Relaxed structures from a DFT study of interstitial H in amorphous In-Ga-Zn oxide (In:Ga:Zn = 3:2:1)

They can include metastable forms and reference structures, such as a clean host or a free molecule. Learned potentials proposed many of the starting structures, and made any amorphous part.

A periodic cell (Ga24HIn36O102Zn12, charge +1), relaxed in HSE06:
175
Lattice="13.0278 0 0 0 13.0278 0 0 0 13.0278" pbc="T T T"
Ga 2.771 5.607 0.122
O 7.657 5.745 0.12
O 8.633 10.204 0.233
In 6.193 11.111 0.205
In 3.638 0.872 0.339
O 8.937 0.989 0.354
O 7.037 2.842 0.368
O 9.768 7.912 0.654
O 3.918 3.044 0.823
O 4.447 6.087 0.759
Ga 10.439 9.761 0.815
In 12.788 5.168 0.881
O 11.103 11.487 0.944
Ga 2.841 10.635 1.146
O 5.793 12.944 1.166
In 7.694 8.405 1.287
O 1.142 9.966 1.277
In 10.486 2.349 1.364
O 1.768 4.835 1.388
Zn 7.562 4.428 1.588
O 0.564 12.711 1.718
In 7.454 1.202 1.843
O 3.533 8.695 1.838
O 11.685 3.882 1.926
O 6.455 10.088 1.979
Ga 2.664 3.332 2.143
O 9.268 5.562 2.22
O 3.21 0.81 2.365
O 1.084 2.456 2.395
O 12.349 6.595 2.401
In 12.69 10.961 2.4
O 8.7 2.859 2.503
Ga 4.946 6.081 2.557
In 10.402 7.312 2.638
O 11.185 9.442 2.6
O 3.869 11.14 2.596
Ga 4.962 9.423 2.816
Ga 1.45 0.749 2.883
O 6.154 4.758 2.931
O 5.931 7.636 2.93
O 11.305 1.424 3.048
O 8.61 8.372 3.186
In 4.897 12.928 3.198
O 8.54 12.869 3.159
Zn 2.724 7.856 3.46
O 6.213 1.569 3.556
In 12.531 3.05 3.639
O 3.551 6.135 3.719
O 3.497 3.297 3.772
Ga 10.208 0.242 3.877
In 9.157 4.35 3.911
O 11.37 11.822 4.122
O 1.03 10.883 4.209
Zn 7.725 11.466 4.204
In 5.534 3.382 4.411
In 12.76 6.377 4.426
O 4.066 9.251 4.444
Zn 2.94 11.04 4.412
O 0.692 4.525 4.534
In 7.28 7.501 4.507
O 1.181 7.832 4.539
O 0.766 0.85 4.616
O 11.045 4.221 4.686
In 10.697 9.772 4.719
O 5.927 11.779 4.694
O 10.991 7.653 4.797
Zn 7.783 1.495 4.998
O 3.602 12.863 5.023
In 2.663 4.722 5.052
O 7.588 3.617 5.217
O 8.652 6.114 5.242
O 9.617 1.085 5.396
O 8.965 10.645 5.383
In 12.914 12.101 5.513
In 1.084 9.227 5.973
In 2.186 1.069 6.117
O 6.833 8.855 6.056
O 4.43 3.91 6.197
O 12.263 10.207 6.189
Ga 5.2 12.851 6.178
O 6.414 1.164 6.327
In 4.823 9.567 6.311
O 6.253 6.215 6.432
Ga 11.42 4.347 6.466
Ga 7.732 5.015 6.531
O 12.314 5.992 6.619
O 2.776 10.282 6.574
O 2.474 6.001 6.67
In 10.143 6.968 6.662
Zn 10.519 1.433 7.035
O 12.048 2.738 7.004
Zn 4.408 5.852 7.101
O 1.84 2.814 7.207
O 1.034 12.626 7.205
O 9.838 4.878 7.262
In 8.428 10.122 7.311
O 3.819 0.679 7.435
O 10.153 8.921 7.383
O 5.166 11.356 7.375
Ga 6.676 7.708 7.627
Ga 0.98 6.329 7.693
O 0.55 8.201 7.748
O 4.749 7.917 7.76
Zn 7.164 2.012 7.851
In 3.814 2.899 7.99
O 8.359 6.971 7.999
Zn 11.864 9.467 8.038
In 3.092 11.745 8.043
O 7.415 4.077 8.072
O 11.162 12.974 8.158
O 9.03 1.814 8.298
Ga 0.29 3.083 8.309
O 7.968 11.827 8.476
O 7.013 9.275 8.675
O 0.622 4.867 8.871
O 4.314 4.881 8.918
O 5.612 2.297 9.069
In 12.951 12.745 9.123
In 9.303 3.841 9.153
O 2.365 7.095 9.3
Ga 3.872 8.26 9.345
In 6.145 11.091 9.338
O 12.527 10.63 9.402
In 9.447 12.981 9.352
O 3.745 10.061 9.467
O 11.29 3.697 9.598
H 2.304 0.375 9.831
O 0.217 1.852 9.751
O 3.037 2.026 9.85
In 6.252 4.314 9.783
Ga 8.585 7.061 9.843
Zn 0.894 8.368 9.795
O 1.999 12.462 9.753
O 12.256 7.453 10.068
O 4.665 12.402 10.119
Ga 4.673 1.194 10.207
Ga 3.378 5.799 10.232
O 6.924 6.363 10.227
In 12.122 5.436 10.433
O 9.737 5.77 10.504
O 7.883 3.24 10.62
O 9.214 8.539 10.76
O 4.395 7.286 10.869
O 9.79 11.492 10.914
O 9.867 1.231 10.981
In 1.677 2.924 11.155
O 1.362 9.698 11.225
Ga 12.687 10.545 11.233
In 3.059 11.109 11.166
In 11.571 2.487 11.263
O 6.887 10.872 11.301
Ga 8.599 10.158 11.386
O 2.661 4.752 11.507
Zn 10.978 7.922 11.479
O 12.722 12.347 11.546
O 5.41 4.705 11.662
O 13.006 3.981 11.829
O 5.003 1.592 11.943
Ga 6.358 6.347 11.996
Ga 8.52 2.393 12.093
O 11.898 9.362 12.446
O 11.622 6.186 12.484
In 10.416 12.726 12.495
O 1.745 1.511 12.607
O 9.963 3.503 12.61
Ga 5.363 3.244 12.749
O 2.127 7.288 12.723
O 4.228 10.199 12.746
In 9.653 5.618 12.836
O 6.272 8.024 12.816
In 4.148 8.098 12.911
O 2.583 12.102 12.939
Ga 0.442 0.287 13.001
O 11.833 1.291 12.989
Zn 0.803 8.631 12.988

A periodic cell (Ga24HIn36O102Zn12, charge +1), relaxed in r2SCAN:
175
Lattice="13.0278 0 0 0 13.0278 0 0 0 13.0278" pbc="T T T"
Zn 0.776 8.629 0.015
In 9.663 5.619 0.062
O 7.623 5.742 0.123
Ga 2.798 5.685 0.205
In 6.252 11.077 0.245
In 3.666 0.823 0.31
O 8.927 0.968 0.33
O 6.998 2.824 0.327
O 8.57 10.18 0.25
O 9.746 7.907 0.719
O 3.891 3.053 0.785
O 4.503 6.123 0.769
In 12.803 5.162 0.886
Ga 10.401 9.761 0.858
O 11.037 11.492 0.995
O 5.744 12.942 1.131
Ga 2.816 10.641 1.177
O 1.13 9.941 1.348
In 10.469 2.294 1.374
O 1.788 4.845 1.42
In 7.678 8.378 1.38
Zn 7.475 4.395 1.562
O 0.52 12.699 1.723
In 7.425 1.191 1.807
O 11.653 3.871 1.906
O 3.568 8.722 1.877
Ga 2.678 3.307 2.154
O 9.265 5.602 2.232
O 6.527 10.202 2.17
O 3.194 0.841 2.337
O 1.064 2.461 2.308
O 8.658 2.886 2.442
O 12.367 6.619 2.369
In 12.659 10.951 2.439
Ga 4.954 6.111 2.576
O 11.146 9.445 2.645
O 3.843 11.164 2.628
In 10.417 7.349 2.719
Ga 1.428 0.757 2.842
O 5.947 7.674 2.924
Ga 4.966 9.482 2.882
O 6.164 4.786 2.957
O 11.257 1.387 3.063
O 8.48 12.857 3.13
In 4.872 12.955 3.205
O 8.602 8.388 3.284
O 6.208 1.58 3.525
Zn 2.734 7.881 3.483
In 12.539 3.001 3.627
O 3.551 6.145 3.728
O 3.492 3.256 3.8
Ga 10.148 0.181 3.872
In 9.147 4.323 3.889
Zn 7.607 11.282 3.93
O 11.351 11.806 4.13
O 1.026 10.922 4.236
In 5.555 3.378 4.432
In 12.806 6.378 4.401
O 0.708 4.512 4.491
O 1.187 7.874 4.546
O 4.047 9.259 4.488
Zn 2.927 11.07 4.458
O 0.723 0.943 4.564
O 11.06 4.225 4.623
In 7.24 7.465 4.57
O 5.906 11.798 4.696
O 11.051 7.65 4.809
In 10.653 9.778 4.825
Zn 7.763 1.411 4.973
O 3.579 12.901 5.02
In 2.665 4.711 5.082
O 7.606 3.594 5.209
O 8.697 6.085 5.217
O 8.893 10.758 5.276
O 9.599 1.066 5.389
In 12.885 12.165 5.505
In 1.087 9.274 5.998
In 2.181 1.155 6.061
O 6.822 8.915 6.068
O 4.487 4.023 6.183
O 12.274 10.26 6.247
Ga 5.187 12.886 6.172
O 6.355 1.251 6.286
Ga 11.434 4.322 6.398
O 6.31 6.268 6.369
In 4.798 9.604 6.367
Ga 7.758 5 6.512
O 12.338 5.965 6.597
In 10.156 6.947 6.64
O 2.775 10.329 6.637
O 2.492 6.062 6.661
O 12.08 2.709 6.929
Zn 10.541 1.398 7.01
O 1.872 2.971 7.079
Zn 4.438 5.943 7.081
O 1.028 12.719 7.136
O 9.874 4.831 7.234
O 10.101 8.989 7.173
In 8.343 10.244 7.21
O 3.802 0.792 7.422
O 5.152 11.421 7.388
Ga 6.735 7.754 7.644
Ga 0.978 6.345 7.66
Zn 7.169 2.003 7.839
O 4.806 7.906 7.791
O 0.531 8.191 7.76
In 3.848 3.001 7.939
O 7.44 4.068 8.046
O 8.4 6.96 7.975
Zn 11.792 9.389 8.019
In 3.093 11.863 8.103
Ga 0.311 3.157 8.217
O 11.174 12.949 8.152
O 9.046 1.792 8.26
O 7.892 11.908 8.446
O 7.078 9.307 8.688
O 0.638 4.906 8.861
O 4.372 4.958 8.896
O 5.607 2.319 9.046
In 12.973 12.535 9.043
In 9.382 3.783 9.114
In 9.439 12.955 9.348
O 2.444 7.146 9.358
Ga 3.976 8.256 9.413
O 12.376 10.491 9.436
In 6.084 11.085 9.373
H 1.497 1.549 9.484
O 0.521 1.755 9.506
O 11.446 3.505 9.559
O 3.992 10.035 9.591
O 1.87 12.162 9.707
O 3.015 2.279 9.823
In 6.301 4.313 9.773
Ga 8.667 6.99 9.821
Zn 0.905 8.343 9.804
Ga 4.556 1.245 10.135
O 12.25 7.451 10.082
O 4.571 12.464 10.059
O 6.99 6.359 10.232
O 9.841 5.639 10.275
Ga 3.453 5.812 10.255
In 12.077 5.415 10.377
O 7.917 3.201 10.582
O 9.236 8.454 10.807
O 4.505 7.259 10.945
O 9.757 11.441 10.904
O 9.889 1.211 10.976
In 2.984 11.124 11.14
Ga 12.659 10.478 11.247
In 1.768 3.053 11.316
O 1.332 9.635 11.266
O 6.88 10.86 11.306
In 11.515 2.537 11.394
Ga 8.574 10.094 11.381
Zn 11.001 7.893 11.534
O 5.405 4.722 11.629
O 2.668 4.876 11.571
O 12.655 12.286 11.57
O 13.011 3.999 11.843
O 4.949 1.612 11.877
Ga 6.34 6.404 11.98
Ga 8.495 2.371 12.079
O 11.567 6.15 12.471
O 11.877 9.338 12.52
In 10.448 12.691 12.464
O 1.76 1.478 12.563
O 9.935 3.502 12.623
Ga 5.328 3.251 12.697
O 2.151 7.348 12.792
O 6.302 8.096 12.849
O 4.225 10.273 12.793
In 4.168 8.164 12.934
Ga 0.502 0.198 12.969
O 11.872 1.267 13.008
O 2.465 12.091 12.958

A periodic cell (Ga24HIn36O102Zn12, charge +1), relaxed in HSE06:
175
Lattice="13.0278 0 0 0 13.0278 0 0 0 13.0278" pbc="T T T"
O 7.663 5.618 0.105
In 9.683 5.607 0.185
Ga 2.794 5.684 0.173
O 8.653 10.174 0.241
In 6.152 11.121 0.192
In 3.615 0.845 0.312
O 6.969 2.769 0.326
O 8.93 0.971 0.376
O 9.753 7.893 0.746
O 3.861 3.059 0.764
O 4.481 6.108 0.782
Ga 10.447 9.751 0.84
In 12.794 5.202 0.869
O 11.087 11.485 0.976
Ga 2.827 10.637 1.15
O 5.752 12.955 1.141
O 1.137 9.96 1.324
In 10.445 2.304 1.38
O 1.761 4.86 1.381
In 7.697 8.466 1.362
Zn 7.433 4.346 1.565
O 0.538 12.717 1.712
In 7.427 1.179 1.836
O 11.64 3.893 1.846
O 3.554 8.713 1.856
O 6.442 10.137 1.989
Ga 2.661 3.34 2.131
O 3.194 0.84 2.338
O 1.063 2.479 2.325
O 9.26 5.634 2.293
O 12.33 6.617 2.385
In 12.681 10.969 2.42
O 8.645 2.904 2.456
Ga 4.944 6.121 2.584
O 3.849 11.165 2.601
In 10.395 7.383 2.746
O 11.171 9.467 2.651
Ga 1.43 0.776 2.844
Ga 4.958 9.466 2.844
O 6.132 4.776 2.943
O 5.93 7.673 2.958
O 11.279 1.443 3.061
O 8.52 12.908 3.2
In 4.872 12.951 3.192
O 8.588 8.434 3.275
O 6.195 1.581 3.536
Zn 2.736 7.889 3.486
In 12.526 3.08 3.576
O 3.535 6.151 3.726
O 3.482 3.294 3.765
Ga 10.201 0.251 3.907
In 9.122 4.345 3.908
O 11.364 11.84 4.138
O 1.03 10.903 4.216
Zn 7.712 11.476 4.229
In 5.529 3.387 4.405
In 12.795 6.415 4.402
Zn 2.934 11.069 4.43
O 0.693 4.549 4.477
O 4.059 9.287 4.471
O 0.764 0.9 4.569
O 11.039 4.232 4.607
In 7.247 7.506 4.559
O 1.187 7.884 4.559
O 5.914 11.806 4.686
O 11.022 7.679 4.822
In 10.697 9.803 4.803
Zn 7.785 1.494 5.004
O 3.602 12.893 5.015
In 2.653 4.714 5.061
O 7.577 3.619 5.202
O 8.663 6.109 5.223
O 9.629 1.118 5.414
O 8.978 10.733 5.425
In 12.92 12.14 5.487
In 1.102 9.268 6.013
In 2.19 1.117 6.07
O 6.825 8.921 6.069
O 4.467 3.99 6.162
O 12.283 10.241 6.234
Ga 5.192 12.882 6.175
O 6.405 1.196 6.316
In 4.804 9.607 6.35
Ga 11.425 4.335 6.377
O 6.271 6.266 6.359
Ga 7.722 5.024 6.518
O 12.321 5.979 6.568
In 10.131 6.94 6.644
O 2.78 10.323 6.632
O 2.473 6.028 6.655
O 12.075 2.738 6.929
Zn 10.551 1.412 7.057
O 1.891 2.937 7.061
Zn 4.415 5.93 7.077
O 1.02 12.698 7.128
O 9.863 4.835 7.204
O 10.131 8.916 7.308
In 8.416 10.167 7.331
O 3.808 0.771 7.417
O 5.16 11.407 7.381
Ga 0.955 6.332 7.636
Ga 6.699 7.748 7.615
O 4.784 7.919 7.769
O 0.552 8.179 7.761
Zn 7.164 1.996 7.871
In 3.852 2.992 7.933
O 7.434 4.064 8.041
O 8.347 6.947 7.952
Zn 11.845 9.361 8.04
In 3.116 11.838 8.101
Ga 0.338 3.145 8.178
O 11.181 12.982 8.213
O 9.038 1.785 8.292
O 7.933 11.846 8.511
O 7.047 9.276 8.7
O 0.595 4.894 8.818
O 4.382 4.944 8.891
In 12.989 12.538 9.04
O 5.591 2.317 9.054
In 9.37 3.795 9.102
O 2.466 7.132 9.351
Ga 3.985 8.255 9.408
O 12.369 10.518 9.438
In 6.09 11.068 9.378
In 9.447 12.963 9.38
H 1.515 1.567 9.451
O 0.541 1.759 9.469
O 11.405 3.478 9.584
O 3.987 10.034 9.584
O 1.887 12.155 9.682
O 3.009 2.276 9.814
In 6.305 4.305 9.774
Ga 8.658 6.996 9.793
Zn 0.938 8.294 9.836
Ga 4.54 1.232 10.13
O 9.873 5.665 10.143
O 12.29 7.417 10.11
O 4.593 12.453 10.051
In 12.053 5.39 10.347
Ga 3.478 5.81 10.253
O 7.017 6.319 10.254
O 7.916 3.205 10.582
O 9.232 8.454 10.79
O 4.516 7.26 10.926
O 9.759 11.455 10.927
O 9.842 1.209 11.02
In 2.969 11.118 11.124
Ga 12.649 10.489 11.242
In 1.746 3.049 11.293
O 1.322 9.648 11.251
O 6.884 10.838 11.319
In 11.467 2.557 11.418
Ga 8.593 10.095 11.394
O 2.673 4.859 11.548
Zn 10.996 7.869 11.514
O 5.409 4.702 11.633
O 12.663 12.292 11.571
O 13 3.997 11.81
O 4.903 1.593 11.878
Ga 6.4 6.34 12.002
Ga 8.477 2.372 12.089
O 11.526 6.119 12.464
O 11.876 9.323 12.496
In 10.42 12.692 12.492
O 1.724 1.485 12.552
O 9.908 3.502 12.645
Ga 5.311 3.223 12.687
O 4.198 10.229 12.748
O 2.172 7.35 12.761
O 6.333 8.003 12.866
In 4.208 8.132 12.93
O 2.515 12.094 12.941
Ga 0.454 0.228 12.969
O 11.836 1.274 13.006
Zn 0.811 8.649 13.017

A periodic cell (Ga24HIn36O102Zn12, charge +1), relaxed in r2SCAN:
175
Lattice="13.0278 0 0 0 13.0278 0 0 0 13.0278" pbc="T T T"
O 11.899 1.274 0.006
Zn 0.762 8.62 0.015
Ga 2.786 5.624 0.14
O 7.601 5.89 0.15
In 3.692 0.837 0.322
O 8.955 0.974 0.323
O 7.056 2.863 0.317
O 8.549 10.196 0.261
In 6.266 11.05 0.254
O 4.485 6.124 0.716
O 9.778 7.94 0.66
O 3.988 3.027 0.835
In 12.816 5.131 0.881
Ga 10.387 9.791 0.877
O 11.018 11.517 1.045
O 5.766 12.934 1.129
Ga 2.808 10.663 1.17
In 7.681 8.301 1.309
In 10.504 2.316 1.372
O 1.814 4.826 1.419
O 1.135 9.93 1.356
Zn 7.532 4.44 1.537
O 0.553 12.691 1.747
In 7.446 1.203 1.789
O 3.557 8.726 1.864
O 11.689 3.868 1.953
Ga 2.695 3.279 2.117
O 9.292 5.566 2.152
O 6.54 10.201 2.191
O 3.212 0.849 2.359
O 1.082 2.453 2.355
O 8.685 2.873 2.449
O 12.404 6.599 2.385
In 12.665 10.955 2.449
Ga 4.962 6.119 2.514
In 10.44 7.317 2.645
O 11.159 9.433 2.644
O 3.847 11.161 2.618
Ga 1.449 0.749 2.875
O 6.182 4.811 2.924
O 5.947 7.675 2.884
Ga 4.971 9.469 2.867
O 11.272 1.386 3.076
O 8.485 12.858 3.123
O 8.609 8.327 3.204
In 4.897 12.938 3.192
Zn 2.683 7.93 3.434
O 6.216 1.58 3.51
In 12.551 2.992 3.659
O 3.574 6.223 3.681
O 3.512 3.315 3.764
Ga 10.156 0.174 3.862
In 9.159 4.341 3.86
Zn 7.615 11.242 3.857
O 11.362 11.803 4.152
O 1.025 10.911 4.263
In 5.566 3.387 4.383
In 12.777 6.356 4.422
Zn 2.929 11.048 4.445
In 7.248 7.463 4.525
O 4.048 9.266 4.476
O 0.738 0.941 4.607
O 11.06 4.236 4.635
O 0.704 4.483 4.597
O 1.212 7.814 4.594
O 5.944 11.805 4.684
O 11.025 7.629 4.788
In 10.665 9.756 4.804
Zn 7.76 1.392 4.937
In 2.696 4.827 4.965
O 3.598 12.862 5.013
O 7.602 3.598 5.183
O 8.685 6.088 5.21
O 8.878 10.694 5.228
O 9.587 1.038 5.388
In 12.874 12.139 5.561
O 6.815 8.878 6.045
In 1.093 9.249 6.022
In 2.201 1.071 6.073
O 4.434 3.988 6.15
O 12.272 10.222 6.244
Ga 5.222 12.863 6.154
O 6.373 1.246 6.284
Ga 11.41 4.337 6.41
O 6.295 6.238 6.379
In 4.799 9.583 6.364
Ga 7.753 4.986 6.493
O 12.307 5.978 6.619
In 10.144 6.968 6.644
O 2.472 5.957 6.701
O 2.783 10.298 6.66
Zn 10.526 1.382 6.996
O 12.027 2.731 6.989
Zn 4.423 5.932 7.092
O 9.842 4.852 7.241
O 10.107 9.001 7.195
In 8.342 10.234 7.181
O 1.051 12.685 7.176
O 3.84 0.8 7.39
O 5.162 11.408 7.377
O 1.742 2.624 7.551
Ga 6.73 7.729 7.631
Ga 0.951 6.314 7.681
Zn 7.218 1.962 7.833
O 4.795 7.885 7.787
O 0.534 8.171 7.777
In 4.027 2.974 7.92
O 7.42 4.063 8.036
O 8.407 6.968 8.003
Zn 11.783 9.46 8.054
In 3.112 11.833 8.123
O 11.229 12.977 8.155
O 9.075 1.806 8.283
H 1.965 2.086 8.352
O 7.935 11.894 8.441
Ga 12.966 3.171 8.521
O 7.064 9.302 8.65
O 0.581 4.922 8.92
O 4.4 4.943 8.887
O 5.7 2.278 9.076
In 9.335 3.831 9.118
In 0.001 12.693 9.155
In 9.487 12.949 9.346
O 2.431 7.113 9.355
Ga 3.963 8.229 9.414
O 12.41 10.579 9.434
In 6.108 11.076 9.361
O 11.356 3.681 9.581
O 4 10.009 9.596
O 1.916 12.176 9.732
O 0.207 1.845 9.846
O 3.109 2.278 9.761
In 6.318 4.329 9.787
Zn 0.902 8.347 9.8
Ga 8.632 7.053 9.853
O 4.599 12.446 10.034
Ga 4.598 1.224 10.148
O 12.21 7.526 10.111
Ga 3.421 5.76 10.239
O 6.954 6.397 10.225
In 12.097 5.502 10.487
O 9.767 5.715 10.472
O 7.943 3.254 10.609
O 9.223 8.524 10.799
O 4.47 7.217 10.948
O 9.785 11.474 10.926
O 9.922 1.232 10.966
In 3.006 11.12 11.147
In 1.705 2.93 11.153
Ga 12.689 10.497 11.238
In 11.614 2.481 11.332
O 1.351 9.627 11.268
O 6.886 10.898 11.301
Ga 8.58 10.151 11.393
O 2.672 4.764 11.532
O 5.425 4.716 11.635
Zn 10.968 7.961 11.587
O 12.693 12.301 11.604
O 4.994 1.594 11.886
O 13.02 4.019 11.857
Ga 6.275 6.442 11.969
Ga 8.561 2.368 12.064
O 11.601 6.206 12.523
O 11.892 9.396 12.534
In 10.491 12.711 12.485
O 1.79 1.537 12.626
O 9.989 3.502 12.607
Ga 5.37 3.24 12.694
O 2.108 7.298 12.772
O 6.241 8.157 12.818
O 4.214 10.276 12.795
In 9.629 5.611 12.889
In 4.101 8.164 12.917
Ga 0.545 0.228 12.996
O 2.472 12.115 12.959

A periodic cell (Ga24HIn36O102Zn12, charge +1), relaxed in HSE06:
175
Lattice="13.0278 0 0 0 13.0278 0 0 0 13.0278" pbc="T T T"
Ga 2.793 5.628 0.117
In 9.678 5.583 0.131
O 7.655 5.653 0.102
In 6.163 11.12 0.192
In 3.633 0.857 0.326
O 7.01 2.772 0.298
O 8.647 10.209 0.25
O 8.965 0.98 0.357
O 4.473 6.102 0.743
O 9.764 7.93 0.718
O 3.946 3.037 0.804
In 12.817 5.174 0.84
Ga 10.446 9.786 0.857
O 11.082 11.514 1.025
Ga 2.827 10.65 1.145
O 5.768 12.957 1.14
In 7.702 8.467 1.337
O 1.147 9.949 1.339
In 10.486 2.319 1.352
O 1.787 4.846 1.38
Zn 7.443 4.345 1.539
O 0.575 12.714 1.74
In 7.455 1.183 1.81
O 3.555 8.721 1.841
O 11.659 3.906 1.863
O 6.452 10.147 1.995
Ga 2.676 3.316 2.096
O 9.278 5.637 2.256
O 3.213 0.855 2.363
O 1.079 2.474 2.362
O 8.666 2.909 2.436
O 12.359 6.605 2.381
In 12.696 10.977 2.436
Ga 4.959 6.136 2.533
O 3.853 11.169 2.594
In 10.418 7.379 2.704
O 11.191 9.467 2.657
Ga 4.964 9.467 2.833
Ga 1.451 0.774 2.882
O 6.141 4.793 2.92
O 5.942 7.682 2.924
O 11.291 1.452 3.059
O 8.605 8.43 3.243
In 4.896 12.942 3.183
O 8.54 12.894 3.165
Zn 2.697 7.941 3.44
O 6.215 1.583 3.522
In 12.531 3.087 3.581
O 3.496 3.352 3.732
O 3.562 6.23 3.689
Ga 10.211 0.251 3.887
In 9.122 4.36 3.88
O 1.028 10.899 4.247
Zn 7.738 11.463 4.197
O 11.377 11.848 4.163
In 5.529 3.389 4.368
In 12.775 6.405 4.405
Zn 2.933 11.057 4.421
O 0.69 4.533 4.541
In 7.259 7.517 4.526
O 4.061 9.298 4.459
O 0.782 0.901 4.615
O 11.035 4.238 4.602
O 1.21 7.84 4.592
O 5.946 11.816 4.676
O 11.01 7.668 4.809
In 10.708 9.793 4.789
Zn 7.775 1.499 4.982
In 2.677 4.83 4.951
O 3.618 12.863 5.013
O 7.565 3.626 5.176
O 8.649 6.115 5.209
O 9.609 1.103 5.395
O 8.976 10.694 5.411
In 12.908 12.117 5.549
In 1.103 9.242 6.038
In 2.2 1.04 6.098
O 4.398 3.949 6.135
O 6.812 8.898 6.051
O 12.279 10.206 6.238
Ga 5.217 12.867 6.164
O 6.408 1.203 6.316
In 4.799 9.593 6.347
Ga 11.409 4.339 6.371
O 6.244 6.239 6.358
Ga 7.714 5.022 6.498
O 12.297 5.983 6.569
In 10.125 6.953 6.644
O 2.446 5.933 6.689
O 2.784 10.297 6.651
Zn 10.529 1.396 7.031
O 12.027 2.748 6.969
Zn 4.391 5.927 7.092
O 9.838 4.851 7.188
O 1.04 12.664 7.175
In 8.429 10.152 7.329
O 3.84 0.781 7.395
O 10.144 8.911 7.351
O 5.164 11.398 7.372
O 1.747 2.607 7.539
Ga 6.685 7.729 7.596
Ga 0.917 6.292 7.651
O 4.769 7.902 7.766
O 0.554 8.152 7.78
Zn 7.208 1.962 7.872
In 4.014 2.977 7.924
O 7.414 4.061 8.022
O 8.338 6.952 7.951
Zn 11.852 9.402 8.086
In 3.127 11.809 8.123
O 11.23 13.008 8.204
O 9.065 1.798 8.303
H 1.967 2.093 8.352
Ga 12.941 3.149 8.518
O 7.969 11.834 8.512
O 7.036 9.269 8.674
O 0.514 4.917 8.877
O 4.414 4.934 8.883
O 5.672 2.28 9.082
In 9.331 3.853 9.091
In 0.008 12.684 9.16
O 2.468 7.096 9.357
Ga 3.979 8.228 9.415
O 12.396 10.6 9.441
In 6.11 11.06 9.367
In 9.493 12.959 9.371
O 11.338 3.609 9.571
O 3.993 10.009 9.588
O 3.088 2.275 9.749
O 1.927 12.164 9.712
O 0.213 1.837 9.843
In 6.329 4.316 9.785
Ga 8.638 7.044 9.798
Zn 0.95 8.272 9.848
O 4.617 12.433 10.027
Ga 4.566 1.209 10.133
O 12.256 7.501 10.148
O 9.838 5.715 10.2
O 7.002 6.341 10.249
Ga 3.469 5.76 10.252
In 12.028 5.477 10.436
O 7.944 3.232 10.585
O 9.213 8.501 10.788
O 4.503 7.224 10.932
O 9.781 11.48 10.941
O 9.898 1.222 11.002
In 1.686 2.934 11.142
In 2.987 11.107 11.133
Ga 12.677 10.494 11.234
In 11.593 2.479 11.332
O 1.341 9.635 11.26
O 6.887 10.859 11.315
Ga 8.599 10.139 11.403
O 2.672 4.76 11.515
O 5.417 4.693 11.629
Zn 10.957 7.931 11.566
O 12.699 12.293 11.609
O 12.999 4.03 11.819
O 4.926 1.568 11.878
Ga 6.375 6.355 11.997
Ga 8.548 2.378 12.065
O 11.532 6.172 12.497
O 11.887 9.37 12.517
In 10.467 12.704 12.503
O 1.751 1.534 12.606
O 9.97 3.505 12.612
Ga 5.342 3.203 12.669
O 2.15 7.308 12.746
O 4.2 10.228 12.747
O 6.312 8.023 12.858
In 4.177 8.123 12.916
O 2.523 12.108 12.945
Ga 0.501 0.243 12.995
O 11.873 1.274 13.024
Zn 0.809 8.638 13.024
